Relaxed point defects in LiNbO3 (R-3)

Each is one defect in a periodic cell, named by the atoms that it adds and removes. Nearby atoms may have rearranged, and its site needn't be the most stable one. Unless it was free, the lattice is the bulk crystal's, which may come from another functional.

Zr in place of one Nb atom (Li16Nb15O48Zr, charge +3, atomic moments summing to 1.7 μB), loosely relaxed in r2SCAN:
80
Lattice="-5.209 -9.0223 0 -10.4181 0 0 -5.209 -3.0074 -9.4789" pbc="T T T"
Nb -10.454 -9.054 -9.211
Nb -15.644 -9.017 -9.116
Nb -13.093 -4.506 -9.07
Nb -7.833 -4.496 -9.137
O -9.742 -7.411 -8.465
O -9.425 -10.395 -8.378
O -17.384 -9.22 -8.361
O -12.151 -9.201 -8.386
O -12.003 -5.905 -8.406
O -6.816 -5.919 -8.381
O -9.553 -4.694 -8.371
O -12.325 -2.909 -8.373
O -7.126 -2.907 -8.357
O -14.608 -10.411 -8.35
O -14.959 -7.415 -8.347
O -14.804 -4.685 -8.305
Li -5.237 -2.963 -7.963
Li -13.031 -7.533 -7.492
Li -7.847 -7.536 -7.512
Li -10.438 -3.023 -7.46
Li -10.526 -6.009 -6.901
Li -13.03 -10.601 -6.796
Li -18.193 -10.534 -6.828
Li -15.657 -6.113 -6.839
O -11.475 -7.576 -6.002
O -8.727 -6.333 -5.972
O -16.219 -10.669 -5.866
O -13.928 -8.76 -5.908
O -16.765 -7.733 -5.859
O -13.637 -6.047 -5.868
O -13.87 -3.127 -5.937
O -11.214 -10.6 -5.774
O -8.747 -9.026 -5.759
O -6.217 -4.582 -5.806
O -11.123 -4.351 -5.814
O -8.718 -3.175 -5.822
Nb -8.019 -4.849 -5.181
Nb -15.609 -9.044 -5.108
Nb -10.579 -8.922 -5.145
Nb -12.835 -4.522 -5.002
Zr -5.098 -3.238 -4.881
Nb -7.848 -7.768 -4.378
Nb -13.128 -7.44 -4.44
Nb -10.257 -2.965 -4.403
O -12.066 -8.873 -3.709
O -7.223 -6.055 -3.72
O -4.045 -4.391 -3.679
O -6.764 -9.048 -3.567
O -9.609 -7.9 -3.607
O -14.808 -7.666 -3.641
O -12.245 -5.953 -3.624
O -9.171 -4.36 -3.576
O -11.974 -3.202 -3.6
O -9.635 -1.358 -3.629
O -4.83 -1.609 -3.277
O -5.895 -2.328 -2.912
Li -5.22 -5.984 -2.734
Li -10.472 -6.032 -2.609
Li -2.3 -1.645 -2.568
Li -7.963 -1.121 -2.604
Li -13.1 -4.533 -2.054
Li -15.667 -8.97 -2.016
Li -10.325 -8.813 -1.911
Li -7.979 -4.578 -1.875
O -6.121 -7.293 -1.152
O -14.073 -6.123 -1.158
O -5.966 -4.538 -1.215
O -13.775 -9.097 -1.076
O -8.493 -9.101 -1.125
O -11.313 -7.291 -1.132
O -8.893 -6.135 -1.125
O -11.101 -4.589 -1.134
O -8.67 -2.772 -1.09
O -3.486 -2.799 -1.146
O -11.428 -1.581 -1.096
O -6.136 -1.349 -0.973
Nb -13.024 -7.495 -0.354
Nb -5.183 -3.059 -0.352
Nb -7.847 -7.509 -0.33
Nb -10.437 -3.016 -0.343

Zr in place of one Nb atom (Li16Nb15O48Zr, atomic moments summing to 0.8 μB), loosely relaxed in r2SCAN:
80
Lattice="-5.209 -9.0223 0 -10.4181 0 0 -5.209 -3.0074 -9.4789" pbc="T T T"
Nb -15.629 -9.025 -9.143
Nb -10.409 -9.024 -9.146
Nb -13.035 -4.513 -9.137
Nb -7.819 -4.5 -9.133
O -14.599 -10.417 -8.36
O -9.391 -10.425 -8.36
O -17.35 -9.221 -8.36
O -12.14 -9.204 -8.368
O -14.94 -7.435 -8.359
O -9.724 -7.435 -8.351
O -12.002 -5.906 -8.354
O -14.757 -4.706 -8.354
O -12.328 -2.927 -8.365
O -7.116 -2.915 -8.357
O -6.798 -5.905 -8.344
O -9.538 -4.695 -8.345
Li -13.023 -7.513 -7.426
Li -7.819 -7.536 -7.431
Li -10.42 -3.009 -7.414
Li -5.206 -3.009 -7.42
Li -18.224 -10.539 -6.796
Li -13.015 -10.519 -6.805
Li -15.627 -6.025 -6.795
Li -10.434 -5.992 -6.771
O -16.34 -10.61 -5.863
O -11.111 -10.603 -5.887
O -13.885 -8.856 -5.878
O -8.67 -8.81 -5.896
O -16.634 -7.623 -5.859
O -11.444 -7.609 -5.872
O -13.718 -6.13 -5.879
O -14.044 -3.13 -5.873
O -8.858 -3.099 -5.868
O -8.527 -6.092 -5.803
O -11.311 -4.312 -5.836
O -6.116 -4.338 -5.848
Nb -10.4 -9.032 -5.152
Nb -15.586 -9.055 -5.083
Nb -13.075 -4.543 -5.069
Nb -7.827 -4.409 -5.004
Nb -12.995 -7.537 -4.401
Nb -7.718 -7.504 -4.434
Nb -10.491 -3.032 -4.396
Zr -5.178 -2.987 -4.362
O -9.534 -7.685 -3.652
O -11.979 -8.942 -3.642
O -6.771 -8.915 -3.616
O -14.733 -7.73 -3.629
O -12.28 -5.969 -3.628
O -7.099 -5.946 -3.592
O -4.105 -4.471 -3.607
O -9.451 -4.432 -3.622
O -12.176 -3.182 -3.588
O -7.022 -3.224 -3.595
O -9.739 -1.431 -3.635
O -4.455 -1.24 -3.611
Li -10.437 -6.01 -2.678
Li -5.152 -6.017 -2.701
Li -7.838 -1.538 -2.707
Li -2.607 -1.462 -2.678
Li -15.619 -9.024 -2.06
Li -10.436 -9.048 -2.053
Li -13.06 -4.503 -2.072
Li -7.793 -4.483 -2.058
O -13.718 -9.111 -1.125
O -8.511 -9.093 -1.119
O -11.295 -7.332 -1.125
O -6.084 -7.328 -1.124
O -14.045 -6.124 -1.119
O -8.843 -6.115 -1.128
O -11.129 -4.594 -1.117
O -5.891 -4.59 -1.123
O -8.707 -2.815 -1.119
O -3.499 -2.797 -1.121
O -11.449 -1.601 -1.111
O -6.244 -1.623 -1.125
Nb -13.018 -7.525 -0.343
Nb -7.808 -7.504 -0.343
Nb -10.431 -3.009 -0.338
Nb -5.216 -3.005 -0.321

Zr in place of one Nb atom (Li16Nb15O48Zr, charge +2, atomic moments summing to 0.9 μB), loosely relaxed in r2SCAN:
80
Lattice="-5.209 -9.0223 0 -10.4181 0 0 -5.209 -3.0074 -9.4789" pbc="T T T"
Nb -10.477 -8.945 -9.22
Nb -15.661 -9.007 -9.118
Nb -13.07 -4.476 -9.071
Nb -7.845 -4.499 -9.132
O -9.764 -7.332 -8.524
O -9.46 -10.314 -8.37
O -12.177 -9.166 -8.399
O -11.999 -5.897 -8.444
O -9.587 -4.662 -8.428
O -7.13 -2.889 -8.366
O -14.628 -10.403 -8.35
O -17.395 -9.181 -8.347
O -14.959 -7.411 -8.346
O -6.815 -5.896 -8.345
O -14.802 -4.677 -8.309
O -12.388 -2.868 -8.317
Li -5.252 -2.897 -7.842
Li -7.857 -7.492 -7.558
Li -13.043 -7.526 -7.503
Li -10.439 -3.026 -7.474
Li -10.508 -6.073 -6.999
Li -15.644 -6.09 -6.86
Li -13.049 -10.593 -6.808
Li -18.188 -10.536 -6.801
O -11.445 -7.68 -5.958
O -8.717 -6.341 -5.991
O -13.921 -8.813 -5.899
O -16.74 -7.715 -5.851
O -13.6 -6.11 -5.895
O -13.874 -3.151 -5.89
O -8.764 -3.165 -5.853
O -16.25 -10.659 -5.84
O -11.205 -10.673 -5.794
O -6.239 -4.545 -5.796
O -11.131 -4.373 -5.831
O -8.728 -9.05 -5.731
Nb -8.041 -4.825 -5.211
Nb -15.612 -9.03 -5.086
Nb -10.544 -9.034 -5.09
Nb -12.833 -4.579 -5.024
Zr -5.084 -3.268 -4.798
Nb -13.065 -7.513 -4.451
Nb -7.853 -7.743 -4.379
Nb -10.298 -2.963 -4.402
O -12.044 -8.95 -3.667
O -7.235 -6.025 -3.741
O -4.04 -4.537 -3.691
O -6.759 -9.009 -3.554
O -9.598 -7.866 -3.589
O -14.761 -7.692 -3.647
O -12.203 -6.007 -3.65
O -9.179 -4.35 -3.598
O -12 -3.24 -3.599
O -9.651 -1.376 -3.609
O -4.538 -1.554 -3.387
O -5.458 -2.466 -2.795
Li -5.163 -6.016 -2.731
Li -10.461 -6.092 -2.606
Li -2.45 -1.624 -2.572
Li -7.971 -1.143 -2.523
Li -15.702 -8.979 -1.981
Li -13.064 -4.528 -2.04
Li -10.391 -8.852 -1.914
Li -7.984 -4.586 -1.882
O -6.14 -7.262 -1.168
O -14.09 -6.094 -1.166
O -6.008 -4.52 -1.237
O -13.822 -9.057 -1.055
O -8.515 -9.09 -1.117
O -11.353 -7.286 -1.11
O -8.915 -6.134 -1.132
O -11.11 -4.574 -1.122
O -8.704 -2.755 -1.102
O -3.428 -2.804 -1.127
O -11.45 -1.571 -1.099
O -6.272 -1.343 -1.027
Nb -5.228 -2.937 -0.522
Nb -13.074 -7.461 -0.319
Nb -7.846 -7.499 -0.334
Nb -10.441 -2.988 -0.331

Zr in place of one Nb atom (Li38Nb37O114Zr, charge -1), loosely relaxed in r2SCAN:
190
Lattice="-5.209 12.0298 -4.7394 7.8136 10.526 4.7394 13.0226 -1.5037 -4.7394" pbc="T T T"
O 8.688 8.832 -8.361
O 5.907 10.616 -8.361
O 8.843 12.133 -8.361
Li 7.813 10.534 -7.391
Li 7.808 7.529 -6.776
Li 5.219 12.029 -6.776
Li 10.411 12.022 -6.777
O 9.535 4.688 -5.863
O 6.789 5.919 -5.866
O 12.002 5.89 -5.877
O 9.738 7.411 -5.874
O 1.702 9.216 -5.876
O 6.905 9.197 -5.88
O 4.151 10.416 -5.875
O 9.417 10.404 -5.882
O 12.313 11.944 -5.866
O 1.895 11.955 -5.863
O 7.116 11.977 -5.882
O 4.335 13.716 -5.866
O 9.548 13.752 -5.875
O 12.008 14.937 -5.864
O 9.733 16.474 -5.876
O 4.506 7.427 -5.829
O 12.15 9.213 -5.83
O 6.781 14.939 -5.83
Nb 7.807 4.519 -5.079
Nb 13.029 4.502 -5.083
Nb -0.013 9.022 -5.083
Nb 10.382 9.008 -5.062
Nb 5.213 9.061 -5.062
Nb 2.612 13.536 -5.08
Nb 7.843 13.51 -5.063
Nb 13.019 13.526 -5.079
Nb 10.422 18.056 -5.083
Nb 13.024 1.498 -4.402
Nb 5.207 6.045 -4.402
Nb 10.432 6.004 -4.405
Nb -2.612 10.528 -4.402
Nb 2.586 10.519 -4.405
Zr 7.813 10.526 -4.368
Nb 12.996 10.511 -4.402
Nb 5.235 15.023 -4.402
Nb 10.42 15.056 -4.405
Nb 13.026 19.555 -4.402
O 8.838 0.107 -3.629
O 11.296 1.319 -3.627
O 8.51 3.089 -3.618
O 13.726 3.082 -3.621
O 6.24 4.623 -3.631
O 11.455 4.594 -3.629
O 3.486 5.816 -3.611
O 8.706 5.819 -3.621
O 13.905 5.816 -3.621
O 0.687 7.607 -3.621
O 5.917 7.602 -3.598
O 11.174 7.557 -3.627
O -1.591 9.129 -3.621
O 3.561 9.101 -3.626
O 8.937 9.056 -3.61
O 14.056 9.136 -3.61
O 0.853 10.34 -3.631
O 5.976 10.289 -3.61
O 11.292 10.347 -3.599
O -1.903 12.114 -3.627
O 3.289 12.107 -3.621
O 13.712 12.116 -3.632
O 8.524 12.236 -3.611
O 1.024 13.643 -3.618
O 6.229 13.631 -3.598
O 11.443 13.655 -3.62
O 3.486 14.842 -3.633
O 13.905 14.849 -3.619
O -1.724 14.851 -3.63
O 8.704 14.922 -3.627
O 5.896 16.628 -3.611
O 11.13 16.647 -3.63
O 16.324 16.624 -3.629
O 14.046 18.149 -3.625
O 8.847 18.159 -3.62
O 11.303 19.37 -3.621
Li 5.215 3.018 -2.698
Li 10.424 3.004 -2.68
Li 15.633 3.006 -2.69
Li -2.612 7.515 -2.69
Li 2.59 7.511 -2.692
Li 7.858 7.532 -2.72
Li 13.035 7.512 -2.692
Li -0.008 12.028 -2.68
Li 5.198 11.984 -2.721
Li 15.614 12.032 -2.698
Li 10.385 12.062 -2.719
Li 2.609 16.53 -2.698
Li 13.022 16.55 -2.68
Li 7.812 16.557 -2.692
Li 10.416 21.06 -2.69
Li 5.207 0.001 -2.052
Li 2.609 4.511 -2.05
Li 7.814 4.515 -2.057
Li 5.211 9.047 -2.095
Li 10.396 9.013 -2.095
Li 15.625 9.028 -2.05
Li 2.606 13.531 -2.058
Li 7.832 13.52 -2.095
Li 13.019 13.534 -2.057
Li 18.231 13.534 -2.052
Li 0 18.046 -2.052
Li 5.205 18.042 -2.05
Li 13.018 4.496 -2.042
Li -0.012 9.034 -2.042
Li 10.432 18.05 -2.042
O 4.329 1.696 -1.131
O 1.58 2.899 -1.126
O 6.786 2.902 -1.125
O -0.688 4.418 -1.13
O 4.514 4.432 -1.125
O 9.719 4.433 -1.128
O 1.731 6.203 -1.127
O 6.938 6.203 -1.118
O 12.146 6.2 -1.114
O 17.355 6.22 -1.13
O 4.18 7.417 -1.123
O 9.394 7.411 -1.109
O 14.598 7.42 -1.128
O 1.899 8.938 -1.113
O 7.131 8.943 -1.121
O 12.322 8.936 -1.123
O 17.534 8.943 -1.125
O 4.324 10.715 -1.108
O 9.525 10.728 -1.121
O 14.741 10.718 -1.125
O 1.581 11.923 -1.129
O 6.781 11.909 -1.122
O 11.994 11.93 -1.119
O 17.202 11.925 -1.132
O 4.506 13.447 -1.118
O 9.72 13.455 -1.109
O 14.928 13.45 -1.124
O 1.723 15.227 -1.124
O 6.936 15.227 -1.123
O 12.137 15.224 -1.128
O 4.182 16.431 -1.125
O 9.393 16.442 -1.115
O 1.907 17.96 -1.131
O 7.109 17.957 -1.127
O 4.323 19.738 -1.125
O 6.771 20.943 -1.131
Nb 2.61 1.504 -0.34
Nb 5.211 6.021 -0.342
Nb 10.419 6.004 -0.335
Nb 2.592 10.532 -0.335
Nb 7.812 10.527 -0.324
Nb 13.016 10.526 -0.342
Nb 18.228 10.533 -0.339
Nb 5.211 15.034 -0.342
Nb 10.427 15.045 -0.335
Nb 2.6 19.545 -0.339
Nb 5.215 3.01 0.333
Nb 2.606 7.521 0.337
Nb 7.819 7.517 0.334
Nb 13.02 7.52 0.337
Nb 5.203 12.027 0.333
Nb 10.417 12.037 0.333
Nb 15.621 12.035 0.333
Nb 2.602 16.535 0.333
Nb 7.813 16.54 0.337
O 5.907 4.597 1.12
O 3.636 6.123 1.12
O 8.84 6.121 1.129
O 6.092 7.33 1.121
O 11.302 7.33 1.129
O 3.3 9.104 1.129
O 8.508 9.104 1.132
O 13.716 9.111 1.119
O 6.233 10.637 1.132
O 11.443 10.636 1.121
O 3.483 11.842 1.128
O 8.697 11.841 1.131
O 13.9 11.841 1.119
O 5.904 13.616 1.12
O 11.116 13.619 1.128
O 3.631 15.143 1.12
O 8.837 15.148 1.129
O 6.086 16.348 1.119
Li 5.21 9.025 2.047
Li 10.415 9.024 2.047
Li 7.813 13.533 2.047
Li 7.813 10.527 2.696
O 6.787 8.918 3.615
O 9.719 10.444 3.615
O 6.932 12.219 3.615

Zr in place of one Nb atom (Li38Nb37O114Zr, charge +1), relaxed in r2SCAN:
190
Lattice="-5.209 12.0298 -4.7394 7.8136 10.526 4.7394 13.0226 -1.5037 -4.7394" pbc="T T T"
O 8.73 8.829 -8.369
O 5.927 10.603 -8.375
O 8.828 12.108 -8.315
Li 7.813 10.385 -7.55
Li 7.859 7.534 -6.806
Li 10.448 12.016 -6.768
Li 5.064 12.114 -6.796
O 4.519 7.485 -5.961
O 4.104 10.444 -6.031
O 9.567 4.704 -5.864
O 12.042 5.863 -5.884
O 6.831 5.97 -5.868
O 9.8 7.417 -5.9
O 1.757 9.228 -5.87
O 6.972 9.247 -5.868
O 12.228 9.226 -5.87
O 1.913 12.008 -5.863
O 12.359 11.963 -5.86
O 4.313 13.789 -5.864
O 12.004 14.937 -5.873
O 9.756 16.473 -5.879
O 9.46 10.423 -5.806
O 9.486 13.7 -5.832
O 6.779 14.849 -5.821
O 6.611 11.926 -5.389
Nb 5.18 9.085 -5.254
Nb 13.077 4.482 -5.088
Nb 7.838 4.554 -5.078
Nb 10.524 8.949 -5.07
Nb 0.051 9.034 -5.078
Nb 13.072 13.535 -5.077
Nb 2.591 13.622 -5.078
Nb 10.428 18.097 -5.121
Nb 7.89 13.614 -4.831
Nb 2.639 10.624 -4.459
Nb 13.05 19.557 -4.452
Nb 13.03 1.488 -4.361
Nb 10.482 5.973 -4.42
Nb 5.273 6.12 -4.416
Zr 8.02 10.433 -4.371
Nb -2.553 10.528 -4.405
Nb 13.072 10.542 -4.402
Nb 5.224 15.083 -4.405
Nb 10.513 15.09 -4.447
O 6.027 11.155 -4.251
O 11.26 7.559 -3.686
O 5.953 7.786 -3.719
O 3.863 9.341 -3.674
O 8.876 18.191 -3.652
O 11.317 19.372 -3.676
O 8.849 0.138 -3.629
O 11.31 1.295 -3.571
O 8.508 3.131 -3.618
O 13.749 3.087 -3.608
O 11.489 4.589 -3.617
O 6.269 4.728 -3.609
O 8.755 5.841 -3.629
O 13.937 5.819 -3.634
O 3.551 5.919 -3.638
O 0.735 7.63 -3.617
O 9.026 8.98 -3.573
O -1.526 9.148 -3.605
O 14.104 9.145 -3.632
O 11.366 10.342 -3.619
O 0.957 10.35 -3.626
O -1.888 12.121 -3.604
O 3.287 12.198 -3.626
O 8.58 12.184 -3.576
O 13.758 12.155 -3.629
O 1.017 13.69 -3.621
O 11.479 13.685 -3.62
O -1.736 14.868 -3.596
O 3.479 14.904 -3.636
O 8.721 14.941 -3.625
O 13.934 14.879 -3.635
O 16.356 16.647 -3.629
O 5.911 16.69 -3.631
O 11.153 16.654 -3.631
O 14.082 18.175 -3.646
O 6.254 13.819 -3.444
Li 10.436 3.008 -2.669
Li 15.629 3.028 -2.72
Li 5.231 3.066 -2.691
Li -2.565 7.525 -2.703
Li 2.571 7.48 -2.66
Li 7.947 7.516 -2.701
Li 13.083 7.528 -2.707
Li 0.042 12.043 -2.69
Li 10.448 12.082 -2.675
Li 15.663 12.061 -2.698
Li 5.172 12.268 -2.703
Li 2.623 16.582 -2.706
Li 7.797 16.587 -2.68
Li 13.073 16.569 -2.711
Li 10.426 21.061 -2.746
Li 5.218 0.037 -2.055
Li 13.055 4.498 -2.067
Li 7.845 4.552 -2.058
Li 0.047 9.022 -2.056
Li 10.432 9.043 -2.06
Li 15.649 9.069 -2.077
Li 2.617 13.572 -2.055
Li 10.414 18.048 -2.104
Li 0.027 18.072 -2.077
Li 5.238 18.082 -2.056
Li 2.624 4.504 -2.034
Li 5.135 8.948 -1.979
Li 18.263 13.541 -2.05
Li 13.057 13.58 -2.048
Li 7.815 13.53 -1.909
O 6.949 6.25 -1.166
O 17.369 6.223 -1.164
O 4.2 7.422 -1.152
O 14.617 7.451 -1.167
O 1.954 8.949 -1.155
O 7.138 9.009 -1.202
O 4.325 1.717 -1.105
O 1.582 2.897 -1.085
O 6.767 2.965 -1.134
O -0.677 4.405 -1.107
O 4.508 4.45 -1.125
O 9.759 4.473 -1.148
O 1.769 6.202 -1.14
O 12.172 6.236 -1.135
O 9.415 7.445 -1.14
O 12.349 8.973 -1.128
O 17.558 8.968 -1.147
O 4.371 10.734 -1.144
O 9.564 10.78 -1.126
O 14.757 10.767 -1.131
O 6.806 11.948 -1.147
O 1.626 11.955 -1.132
O 12.014 11.972 -1.123
O 17.224 11.955 -1.123
O 4.529 13.479 -1.122
O 9.768 13.514 -1.109
O 14.944 13.498 -1.12
O 1.749 15.253 -1.14
O 6.981 15.257 -1.1
O 12.208 15.305 -1.109
O 4.216 16.458 -1.128
O 9.434 16.471 -1.115
O 1.943 17.98 -1.138
O 7.155 17.98 -1.122
O 4.373 19.754 -1.133
O 6.826 20.967 -1.109
Nb 5.236 6.033 -0.357
Nb 10.452 6.049 -0.355
Nb 2.643 10.544 -0.367
Nb 2.643 19.57 -0.361
Nb 2.612 1.5 -0.316
Nb 18.234 10.547 -0.337
Nb 7.843 10.561 -0.348
Nb 13.033 10.568 -0.345
Nb 5.241 15.064 -0.339
Nb 10.483 15.096 -0.328
Nb 5.184 3.045 0.344
Nb 2.631 7.539 0.324
Nb 7.839 7.547 0.293
Nb 13.039 7.563 0.324
Nb 5.237 12.054 0.326
Nb 10.441 12.088 0.346
Nb 15.633 12.068 0.33
Nb 2.64 16.57 0.327
Nb 7.849 16.557 0.347
O 5.912 4.634 1.111
O 3.66 6.145 1.103
O 8.848 6.166 1.102
O 6.112 7.364 1.076
O 11.325 7.371 1.111
O 3.336 9.126 1.093
O 8.525 9.139 1.083
O 13.746 9.144 1.11
O 6.269 10.659 1.107
O 11.464 10.678 1.118
O 3.517 11.855 1.104
O 8.718 11.889 1.12
O 13.915 11.882 1.118
O 5.941 13.636 1.112
O 11.155 13.674 1.133
O 3.665 15.169 1.111
O 8.901 15.19 1.143
O 6.124 16.367 1.128
Li 5.237 9.049 2.015
Li 10.436 9.057 2.039
Li 7.835 13.559 2.073
Li 7.832 10.556 2.682
O 6.82 8.932 3.587
O 9.74 10.449 3.621
O 6.947 12.234 3.644

Zr in place of one Nb atom (Li16Nb15O48Zr, charge +3, atomic moments summing to 1.7 μB), loosely relaxed in HSE06:
80
Lattice="-5.209 -9.0223 0 -10.4181 0 0 -5.209 -3.0074 -9.4789" pbc="T T T"
Nb -10.452 -9.063 -9.225
Nb -15.644 -9.015 -9.131
Nb -13.1 -4.501 -9.085
Nb -7.832 -4.495 -9.149
O -9.749 -7.419 -8.472
O -14.605 -10.395 -8.363
O -9.423 -10.39 -8.387
O -17.372 -9.229 -8.373
O -12.134 -9.214 -8.392
O -14.976 -7.42 -8.352
O -11.999 -5.885 -8.43
O -6.81 -5.9 -8.386
O -9.539 -4.706 -8.383
O -12.335 -2.915 -8.388
O -7.133 -2.913 -8.364
O -14.793 -4.687 -8.307
Li -5.239 -2.961 -7.955
Li -13.031 -7.531 -7.505
Li -7.839 -7.533 -7.52
Li -10.437 -3.024 -7.473
Li -10.533 -6.003 -6.896
Li -13.027 -10.607 -6.782
Li -18.191 -10.532 -6.819
Li -15.661 -6.102 -6.825
O -11.479 -7.585 -6.002
O -8.721 -6.325 -5.968
O -16.203 -10.662 -5.862
O -13.946 -8.753 -5.903
O -13.627 -6.045 -5.863
O -13.86 -3.137 -5.931
O -11.195 -10.585 -5.756
O -8.758 -9.009 -5.76
O -16.764 -7.747 -5.848
O -6.23 -4.561 -5.767
O -11.14 -4.34 -5.811
O -8.732 -3.189 -5.817
Nb -8.022 -4.847 -5.17
Nb -15.61 -9.046 -5.092
Nb -10.58 -8.91 -5.137
Nb -12.838 -4.524 -4.997
Zr -5.088 -3.222 -4.864
Nb -13.128 -7.441 -4.462
Nb -7.852 -7.769 -4.398
Nb -10.264 -2.971 -4.422
O -12.063 -8.856 -3.724
O -14.793 -7.676 -3.65
O -7.245 -6.064 -3.734
O -4.036 -4.391 -3.686
O -6.771 -9.032 -3.581
O -9.602 -7.904 -3.614
O -12.26 -5.96 -3.634
O -9.172 -4.349 -3.584
O -11.966 -3.214 -3.61
O -9.655 -1.369 -3.64
O -4.849 -1.614 -3.267
O -5.884 -2.335 -2.914
Li -5.218 -5.988 -2.749
Li -10.478 -6.032 -2.618
Li -2.289 -1.649 -2.574
Li -7.985 -1.104 -2.622
Li -15.672 -8.97 -2.01
Li -13.099 -4.543 -2.048
Li -10.314 -8.804 -1.909
Li -7.988 -4.582 -1.86
O -5.953 -4.545 -1.199
O -13.76 -9.097 -1.071
O -8.476 -9.095 -1.114
O -11.321 -7.285 -1.124
O -6.13 -7.287 -1.141
O -8.896 -6.153 -1.117
O -14.072 -6.147 -1.15
O -11.084 -4.581 -1.123
O -8.686 -2.761 -1.074
O -3.494 -2.802 -1.135
O -11.432 -1.595 -1.088
O -6.119 -1.358 -0.979
Nb -13.02 -7.499 -0.34
Nb -7.846 -7.51 -0.315
Nb -5.17 -3.079 -0.333
Nb -10.44 -3.014 -0.324

Zr in place of one Nb atom (Li16Nb15O48Zr, charge +2, atomic moments summing to 0.9 μB), loosely relaxed in HSE06:
80
Lattice="-5.209 -9.0223 0 -10.4181 0 0 -5.209 -3.0074 -9.4789" pbc="T T T"
Nb -10.489 -8.927 -9.233
Nb -15.669 -8.995 -9.125
Nb -13.048 -4.457 -9.077
Nb -7.855 -4.502 -9.135
O -9.79 -7.335 -8.516
O -14.635 -10.381 -8.358
O -9.471 -10.297 -8.393
O -17.393 -9.18 -8.356
O -12.172 -9.166 -8.406
O -12.002 -5.873 -8.423
O -9.581 -4.666 -8.42
O -7.145 -2.89 -8.378
O -14.976 -7.409 -8.346
O -6.827 -5.878 -8.348
O -14.795 -4.68 -8.336
O -12.4 -2.855 -8.323
Li -5.244 -2.902 -7.97
Li -7.871 -7.489 -7.577
Li -13.051 -7.517 -7.516
Li -10.439 -3.018 -7.48
Li -10.51 -6.067 -6.991
Li -15.66 -6.105 -6.867
Li -13.044 -10.607 -6.796
Li -18.174 -10.541 -6.801
O -11.444 -7.677 -5.963
O -8.723 -6.344 -5.974
O -13.929 -8.809 -5.879
O -13.583 -6.119 -5.876
O -13.841 -3.196 -5.933
O -16.226 -10.662 -5.827
O -11.196 -10.658 -5.754
O -16.741 -7.744 -5.833
O -6.257 -4.575 -5.792
O -11.123 -4.373 -5.814
O -8.752 -3.183 -5.827
O -8.733 -9.038 -5.737
Nb -8.048 -4.847 -5.192
Nb -15.607 -9.042 -5.069
Nb -10.542 -9.005 -5.1
Nb -12.817 -4.589 -5.013
Zr -5.065 -3.289 -4.889
Nb -13.076 -7.514 -4.453
Nb -7.85 -7.76 -4.39
Nb -10.284 -2.97 -4.406
O -12.032 -8.938 -3.687
O -7.253 -6.051 -3.749
O -12.212 -6.019 -3.655
O -4.03 -4.514 -3.729
O -6.757 -9.014 -3.564
O -9.591 -7.903 -3.603
O -14.753 -7.701 -3.646
O -9.176 -4.35 -3.599
O -11.984 -3.249 -3.612
O -9.651 -1.389 -3.614
O -4.491 -1.599 -3.378
O -5.345 -2.486 -2.892
Li -5.145 -6.002 -2.74
Li -10.469 -6.096 -2.598
Li -2.393 -1.629 -2.555
Li -7.975 -1.128 -2.507
Li -15.712 -8.966 -1.959
Li -13.075 -4.506 -2.018
Li -10.42 -8.843 -1.862
Li -8.003 -4.579 -1.848
O -6.165 -7.252 -1.155
O -14.098 -6.089 -1.161
O -5.998 -4.501 -1.218
O -8.519 -9.078 -1.099
O -11.37 -7.271 -1.096
O -8.925 -6.14 -1.118
O -11.102 -4.56 -1.099
O -8.72 -2.752 -1.09
O -3.462 -2.776 -1.11
O -11.458 -1.578 -1.085
O -13.815 -9.035 -1.043
O -6.317 -1.399 -1.019
Nb -5.257 -2.914 -0.491
Nb -7.856 -7.496 -0.322
Nb -13.088 -7.446 -0.311
Nb -10.432 -2.974 -0.316

Zr in place of one Nb atom (Li16Nb15O48Zr, charge +1), loosely relaxed in HSE06:
80
Lattice="-5.209 -9.0223 0 -10.4181 0 0 -5.209 -3.0074 -9.4789" pbc="T T T"
Nb -13.034 -4.576 -9.155
Nb -7.832 -4.555 -9.192
Nb -15.653 -9.055 -9.126
Nb -10.439 -9.08 -9.132
O -14.604 -10.436 -8.366
O -14.969 -7.47 -8.364
O -9.76 -7.474 -8.385
O -11.996 -5.942 -8.365
O -6.807 -5.935 -8.399
O -14.755 -4.77 -8.371
O -9.543 -4.749 -8.408
O -12.364 -2.991 -8.353
O -7.133 -2.988 -8.389
O -9.434 -10.451 -8.308
O -17.361 -9.261 -8.33
O -12.149 -9.28 -8.342
Li -5.235 -3.195 -7.569
Li -7.842 -7.541 -7.492
Li -10.408 -3.091 -7.48
Li -13.015 -7.561 -7.429
Li -13.162 -10.467 -6.794
Li -10.431 -6.076 -6.837
Li -15.593 -6.024 -6.809
Li -18.21 -10.541 -6.749
O -8.922 -3.092 -6.027
O -13.934 -8.804 -5.86
O -13.61 -6.112 -5.898
O -8.514 -6.04 -5.943
O -11.228 -4.311 -5.853
O -6.072 -4.304 -5.85
O -16.327 -10.545 -5.814
O -8.707 -8.801 -5.799
O -11.448 -7.814 -5.834
O -16.666 -7.572 -5.85
O -13.973 -3.13 -5.792
O -11.597 -10.652 -5.385
Nb -7.861 -4.434 -5.252
Nb -12.913 -4.591 -5.055
Nb -15.616 -8.962 -5.039
Nb -10.291 -8.951 -4.805
Nb -10.388 -2.924 -4.454
Nb -12.963 -7.551 -4.426
Nb -7.722 -7.383 -4.447
Zr -5.007 -3.118 -4.393
O -6.982 -2.388 -4.264
O -9.505 -7.576 -3.652
O -12.201 -5.97 -3.688
O -7.096 -5.76 -3.718
O -9.144 -4.176 -3.681
O -6.783 -8.756 -3.595
O -14.694 -7.696 -3.64
O -4.002 -4.557 -3.575
O -12.029 -3.226 -3.616
O -4.423 -1.36 -3.605
O -9.771 -1.333 -3.616
O -11.937 -8.773 -3.441
Li -5.06 -6.044 -2.664
Li -2.586 -1.467 -2.694
Li -7.865 -1.288 -2.701
Li -10.47 -6.058 -2.617
Li -15.64 -9.028 -2.004
Li -13.048 -4.543 -2.044
Li -10.476 -9.112 -1.865
Li -7.921 -4.634 -1.933
O -13.733 -9.14 -1.089
O -8.516 -9.127 -1.124
O -11.33 -7.369 -1.059
O -6.117 -7.334 -1.102
O -14.066 -6.189 -1.07
O -8.864 -6.176 -1.113
O -11.095 -4.652 -1.123
O -5.923 -4.622 -1.149
O -8.72 -2.857 -1.113
O -3.524 -2.846 -1.148
O -11.461 -1.663 -1.138
O -6.276 -1.691 -1.136
Nb -13.038 -7.571 -0.283
Nb -7.833 -7.556 -0.319
Nb -5.222 -3.064 -0.341
Nb -10.439 -3.049 -0.346
